Ba4Hg2As3P (Cm)

Ba4Hg2As3P was modelled from Ba2HgAs2 (Cmc21; itself a constructed crystal) by replacing 25% of the As by P in an ordered pattern.

Method
The geometry is from HSE06 (VASP, 520 eV cutoff) under symmetry constraints. Single-point runs followed with MS1 (VASP). Values from r2SCAN (VASP) and the machine-learned potential MACE-MPA-0 follow a separate relaxation.

Computing times, on virtual CPUs of a shared Intel Xeon server
Method | k-points | One run
HSE06 (VASP) | 4×2×4 | 12 min on 16 CPUs
r2SCAN (VASP) | 6×4×6 | 4.6 min on 6 CPUs
MS1 (VASP) | 6×4×6 | 5.3 min on 4 CPUs
M06-SX (VASP) | 3×2×3 | 4.6 min on 8 CPUs
MACE-MPA-0 | n/a | under 1 s on 1 CPU
One run is the wall time to compute the 10-atom cell from scratch, at fixed geometry with those k-points, plus any analysis of its bands, orbitals and charges, which differs between methods. Semilocal runs correct the energies, forces and stresses of HSE06 (VASP) for a coarse k-mesh, and a single run's time leaves them out.

Spin-orbit coupling is left out of the properties listed below, though the crystal holds Hg. The formation energy's elemental references include orthorhombic P. MS1 is a meta-GGA “made simple”, with one fitted parameter. MS1 typically makes a semiconductor's gap 0.6 eV too narrow. The HSE06 k-mesh is coarse, which can put its gap about 0.05 eV off.

Structure
The crystal is monoclinic (Cm). Its primitive cell in extended XYZ format, in Å:
10
Lattice="4.565 0 0 0 -0.0206 8.1169 2.2825 -8.6651 0.0222" pbc="T T T"
P 2.282 -5.728 1.911
As 4.565 -3.007 5.974
As 2.282 -1.088 2.448
As 4.565 -7.592 6.528
Ba 2.283 -8.005 4.076
Ba 4.565 -0.629 0.014
Ba 2.283 -5.135 6.934
Ba 4.565 -3.596 2.804
Hg 2.282 -1.681 5.276
Hg 4.565 -6.96 1.261

Properties
Band gap (eV): HSE06 gives 0.67, r2SCAN gives 0.37, MS1 gives 0.40
Formation energy (eV/atom): HSE06 gives −1.022, r2SCAN gives −1.064, MACE-MPA-0 gives −0.844
Volume per atom (Å³): HSE06 gives 32.11, r2SCAN gives 32.34, MACE-MPA-0 gives 33.02
Bulk modulus (GPa): MACE-MPA-0 gives 33
Harmonic-mean electron mass (m_e): r2SCAN gives 0.148
Harmonic-mean hole mass (m_e): r2SCAN gives 0.27

In HSE06 the gap is direct; the valence edge is mainly As p.

Stability
At 0 K, MACE-MPA-0 finds no imaginary vibration in a supercell of 80 atoms.